Relaxed crystal structures

CaMn4Sn2 (P42/mnm), relaxed in r2SCAN:
{"group": "P4_2/mnm", "cell": {"a": 8.043, "c": 4.485}, "sites": [["Ca", "2b", 0, 0, 0.5], ["Mn", "8i", 0.1033, 0.3695, 0], ["Sn", "4g", 0.2161, 0.7839, 0]]}

LaMn4Sn2 (P42/mnm), relaxed in r2SCAN:
{"group": "P4_2/mnm", "cell": {"a": 8.361, "c": 4.248}, "sites": [["La", "2b", 0, 0, 0.5], ["Mn", "8i", 0.0873, 0.3576, 0], ["Sn", "4g", 0.2136, 0.7864, 0]]}

YMn4Sn2 (P42/mnm), relaxed in r2SCAN:
{"group": "P4_2/mnm", "cell": {"a": 8.138, "c": 4.227}, "sites": [["Y", "2b", 0, 0, 0.5], ["Mn", "8i", 0.0928, 0.3594, 0], ["Sn", "4g", 0.208, 0.792, 0]]}

AcMn4Sn2 (P42/mnm), relaxed in r2SCAN:
{"group": "P4_2/mnm", "cell": {"a": 8.533, "c": 4.256}, "sites": [["Ac", "2b", 0, 0, 0.5], ["Mn", "8i", 0.0834, 0.3577, 0], ["Sn", "4g", 0.2171, 0.7829, 0]]}

ThMn4Sn2 (P42/mnm), relaxed in r2SCAN:
{"group": "P4_2/mnm", "cell": {"a": 8.207, "c": 4.258}, "sites": [["Th", "2b", 0, 0, 0.5], ["Mn", "8i", 0.0904, 0.3562, 0], ["Sn", "4g", 0.2124, 0.7876, 0]]}

Li3Mn2Sn2 (P4mm), relaxed in r2SCAN:
{"group": "P4mm", "cell": {"a": 6.337, "c": 6.852}, "sites": [["Li", "1a", 0, 0, 0.7432], ["Li", "1b", 0.5, 0.5, 0.6973], ["Li", "4d", 0.2561, 0.2561, 0.9858], ["Mn", "4d", 0.2382, 0.2382, 0.4532], ["Sn", "1a", 0, 0, 0.2024], ["Sn", "1b", 0.5, 0.5, 0.245], ["Sn", "2c", 0.5, 0, 0.7084]]}

Mn3Sn (Cmcm), relaxed in r2SCAN:
{"group": "Cmcm", "cell": {"a": 5.746, "b": 9.912, "c": 4.666}, "sites": [["Mn", "4c", 0, 0.1494, 0.25], ["Mn", "8g", 0.2482, 0.9129, 0.25], ["Sn", "4c", 0, 0.6687, 0.25]]}

BaMn4Sn2 (P42/mnm), relaxed in r2SCAN:
{"group": "P4_2/mnm", "cell": {"a": 8.709, "c": 4.264}, "sites": [["Ba", "2b", 0, 0, 0.5], ["Mn", "8i", 0.08, 0.3592, 0], ["Sn", "4g", 0.221, 0.779, 0]]}

LaMn4Sn2 (Cmmm), relaxed in r2SCAN:
{"group": "Cmmm", "cell": {"a": 4.384, "b": 15.65, "c": 4.377}, "sites": [["La", "2a", 0, 0, 0], ["Sn", "4j", 0, 0.4073, 0.5], ["Mn", "4i", 0, 0.2997, 0], ["Mn", "4j", 0, 0.1997, 0.5]]}

LaMn4Sn2 (P4/nmm), relaxed in r2SCAN:
{"group": "P4/nmm", "origin": 2, "cell": {"a": 4.462, "c": 15.08}, "sites": [["La", "2c", 0.25, 0.25, 0.8015], ["Mn", "2a", 0.75, 0.25, 0], ["Mn", "4f", 0.75, 0.25, 0.4015], ["Mn", "2c", 0.25, 0.25, 0.5034], ["Sn", "2c", 0.25, 0.25, 0.1038], ["Sn", "2c", 0.25, 0.25, 0.2956]]}
